Relaxed surfaces of CrTi2O6 (Cmmm)

Miller indices refer to the conventional cell with roughly a = 19.2 Å, b = 6.4 Å, c = 3.0 Å. A slab's termination, or an adsorbate's site, needn't be the most stable one. Unless it was free, the lattice is the bulk crystal's, which may come from another functional.

A (100) slab (2 Cr, 12 O and 4 Ti atoms, net moment 4 μB), relaxed in RPBE:
18
Lattice="2.9623 0 0 0 6.5563 0 0 0 23.7931" pbc="T T F"
O 0 0 7.413
Ti 1.481 0 8.495
O 1.481 2.048 8.477
O 1.481 4.508 8.477
Ti 0 3.278 8.802
O 0 0 10.023
O 0 3.278 10.624
Cr 0 0 11.897
O 1.481 1.285 11.897
Cr 1.481 3.278 11.897
O 1.481 5.271 11.897
O 0 3.278 13.17
O 0 0 13.77
Ti 0 3.278 14.991
Ti 1.481 0 15.298
O 1.481 2.048 15.316
O 1.481 4.508 15.316
O 0 0 16.38

A (100) slab with O added as an adsorbate (4 Cr, 25 O and 8 Ti atoms, net moment 6 μB), relaxed in RPBE with the first 22 atoms held:
37
Lattice="5.9246 0 0 0 6.5563 0 0 0 23.7931" pbc="T T F"
O 0 0 6.163
O 2.962 0 6.163
Ti 1.481 0 7.245
Ti 4.443 0 7.245
O 1.481 2.048 7.227
O 4.443 2.048 7.227
O 1.481 4.508 7.227
O 4.443 4.508 7.227
Ti 0 3.278 7.552
Ti 2.962 3.278 7.552
O 0 0 8.773
O 2.962 0 8.773
O 0 3.278 9.374
O 2.962 3.278 9.374
Cr 0 0 10.647
Cr 2.962 0 10.647
O 1.481 1.285 10.647
O 4.443 1.285 10.647
Cr 1.481 3.278 10.647
Cr 4.443 3.278 10.647
O 1.481 5.271 10.647
O 4.443 5.271 10.647
O 0 3.278 11.728
O 2.962 3.278 11.822
O 0 0 12.411
O 2.962 0 12.413
Ti 2.962 3.278 13.721
O 1.55 1.997 14.008
O 4.374 1.997 14.008
O 1.55 4.559 14.008
O 4.374 4.559 14.008
Ti 1.491 0 14.132
Ti 4.434 0 14.132
Ti 0 3.278 14.522
O 0 0 15.161
O 2.962 0 15.188
O 0 3.278 16.152

A (100) slab with Cl added as an adsorbate (1 Cl, 4 Cr, 24 O and 8 Ti atoms, net moment 7 μB), relaxed in RPBE with the first 22 atoms held:
37
Lattice="5.9246 0 0 0 6.5563 0 0 0 23.7931" pbc="T T F"
O 0 0 6.163
O 2.962 0 6.163
Ti 1.481 0 7.245
Ti 4.443 0 7.245
O 1.481 2.048 7.227
O 4.443 2.048 7.227
O 1.481 4.508 7.227
O 4.443 4.508 7.227
Ti 0 3.278 7.552
Ti 2.962 3.278 7.552
O 0 0 8.773
O 2.962 0 8.773
O 0 3.278 9.374
O 2.962 3.278 9.374
Cr 0 0 10.647
Cr 2.962 0 10.647
O 1.481 1.285 10.647
O 4.443 1.285 10.647
Cr 1.481 3.278 10.647
Cr 4.443 3.278 10.647
O 1.481 5.271 10.647
O 4.443 5.271 10.647
O 2.964 3.278 11.771
O 0 3.278 11.884
O 2.96 0 12.461
O 5.923 0 12.5
Ti 0.005 3.278 13.7
Ti 1.492 0 14.041
Ti 4.473 0 14.043
O 1.484 2.043 14.043
O 4.457 2.043 14.045
O 1.484 4.514 14.043
O 4.457 4.514 14.045
Ti 2.967 3.278 14.431
O 0.013 0 15.122
O 2.975 0 15.098
Cl 2.965 3.278 16.645

A (100) slab (4 Cr, 24 O and 8 Ti atoms, net moment 8 μB), relaxed in RPBE with the first 22 atoms held:
36
Lattice="5.9246 0 0 0 6.5563 0 0 0 23.7931" pbc="T T F"
O 0 0 6.163
O 2.962 0 6.163
Ti 1.481 0 7.245
Ti 4.443 0 7.245
O 1.481 2.048 7.227
O 4.443 2.048 7.227
O 1.481 4.508 7.227
O 4.443 4.508 7.227
Ti 0 3.278 7.552
Ti 2.962 3.278 7.552
O 0 0 8.773
O 2.962 0 8.773
O 0 3.278 9.374
O 2.962 3.278 9.374
Cr 0 0 10.647
Cr 2.962 0 10.647
O 1.481 1.285 10.647
O 4.443 1.285 10.647
Cr 1.481 3.278 10.647
Cr 4.443 3.278 10.647
O 1.481 5.271 10.647
O 4.443 5.271 10.647
O 2.96 3.278 11.919
O 5.923 3.278 11.92
O 0.006 0 12.526
O 2.969 0 12.514
Ti 2.95 3.278 13.742
Ti 5.912 3.278 13.741
Ti 1.433 0 14.049
Ti 4.401 0 14.049
O 1.465 2.048 14.067
O 4.427 2.048 14.066
O 1.465 4.508 14.067
O 4.427 4.508 14.066
O 2.936 0 15.126
O 5.899 0 15.136
